Relaxed point defects in NiRu4Cr3B8O24 (P-1)

Each is one defect in a periodic cell, named by the atoms that it adds and removes. Nearby atoms may have rearranged, and its site needn't be the most stable one. Unless it was free, the lattice is the bulk crystal's, which may come from another functional.

One O vacancy (B16Cr6Ni2O47Ru8, net moment 2 μB), relaxed in r2SCAN:
79
Lattice="5.9401 -1.0423 -7.0068 5.9407 -7.0856 0.0067 -2.4884 -8.1203 -6.995" pbc="T T T"
B 8.232 -14.205 -12.235
O 7.35 -13.14 -12.205
B 5.247 -10.665 -12.214
O 4.41 -9.598 -12.225
O 5.26 -11.585 -11.184
O 7.926 -10.49 -11.152
O 2.26 -8.038 -11.204
O 5.015 -6.925 -11.194
Cr 3.49 -12.174 -10.48
Cr 7.038 -12.178 -10.488
Cr 10.594 -12.192 -10.531
Cr 0.52 -8.629 -10.479
Ru 4.096 -8.626 -10.478
Cr 7.667 -8.615 -10.478
O 6.161 -13.846 -9.795
O 8.838 -12.778 -9.798
O 3.17 -10.342 -9.773
O 5.942 -9.14 -9.691
B 6.87 -5.676 -9.056
O 4.366 -12.647 -8.763
O 6.733 -11.206 -8.792
B 2.271 -10.175 -8.752
B 9.464 -10.145 -8.77
O 1.344 -9.162 -8.77
O 8.588 -9.083 -8.772
B 2.897 -6.61 -8.774
O 5.578 -5.584 -8.753
B 5.269 -13.699 -8.75
B 5.879 -10.131 -8.723
O 3.75 -7.667 -8.743
O 2.263 -11.056 -7.691
O 4.982 -10.001 -7.708
O -0.681 -7.487 -7.716
O 2.013 -6.457 -7.721
O 9.269 -6.469 -7.716
O 3.514 -3.945 -7.718
O 6.225 -2.941 -7.728
Ru 4.072 -11.668 -6.983
Ru 7.67 -11.665 -7.02
Ni 4.561 -8.189 -7
Ni -2.454 -8.098 -6.995
Ru 1.081 -8.129 -6.991
Ru 8.375 -8.112 -6.962
Ru 5.306 -4.591 -6.983
Ru 8.918 -4.611 -6.991
O 7.106 -5.347 -6.356
O 5.888 -12.293 -6.288
O 0.167 -9.803 -6.275
O 7.385 -9.772 -6.328
O 2.842 -8.775 -6.263
O 10.127 -8.786 -6.329
O 4.441 -6.295 -6.306
O 3.181 -13.318 -6.242
B 6.49 -9.629 -5.272
O 5.648 -8.559 -5.302
B 3.564 -6.131 -5.282
O 2.712 -5.043 -5.283
B 4.196 -2.528 -5.254
O 3.773 -10.664 -5.198
B 2.858 -9.622 -5.201
O 8.065 -7.151 -5.18
O 0.848 -7.116 -5.191
B -0.05 -6.078 -5.228
B 7.142 -6.134 -5.221
O 5.085 -3.581 -5.207
O 0.572 -3.47 -4.258
O 3.51 -7.008 -4.22
O 6.27 -5.903 -4.195
O 3.296 -2.362 -4.224
Cr 2.481 -4.049 -3.675
Ru 5.334 -7.613 -3.518
O 4.4 -9.307 -2.801
O 7.189 -8.274 -2.781
O 1.569 -5.572 -2.768
O 4.179 -4.642 -2.816
O 1.768 -3.386 -1.866
O 5.037 -6.636 -1.777
B 4.196 -5.573 -1.789
B 1.073 -2.079 -1.783
